Relaxed surfaces of KNaBaSrIr6Ge6 (Pmm2)

Miller indices refer to the conventional cell with roughly a = 5.9 Å, b = 5.9 Å, c = 19.3 Å. A slab's termination, or an adsorbate's site, needn't be the most stable one. Unless it was free, the lattice is the bulk crystal's, which may come from another functional.

A (001) slab (2 Ba, 12 Ge, 12 Ir, 2 K, 2 Na and 2 Sr atoms), relaxed in r2SCAN with the first 12 atoms held:
32
Lattice="5.9246 0 0 0 5.9249 0 0 0 32.3758" pbc="T T F"
Sr 0 0 13.017
Ba 2.962 2.962 13.024
Ge 2.962 0 14.619
Ge 0 2.962 14.645
Ir 1.481 1.468 15.901
Ir 4.443 1.468 15.901
Ir 1.481 4.457 15.901
Ir 4.443 4.457 15.901
Ge 0 0 17.184
Ge 2.962 2.962 17.158
Sr 2.962 0 18.789
Ba 0 2.962 18.78
Na 2.962 0 7.899
Na 0 2.962 7.895
Ge 0 0 8.826
Ge 2.962 2.962 8.843
Ir 1.476 1.478 10.165
Ir 4.449 1.478 10.165
Ir 1.476 4.447 10.165
Ir 4.449 4.447 10.165
Ge 2.962 0 11.424
Ge 0 2.962 11.427
Ge 0 0 20.387
Ge 2.962 2.962 20.383
Ir 1.486 1.478 21.63
Ir 4.438 1.478 21.63
Ir 1.486 4.447 21.63
Ir 4.438 4.447 21.63
Ge 2.962 0 22.949
Ge 0 2.962 22.936
K 0 0 24.487
K 2.962 2.962 24.49
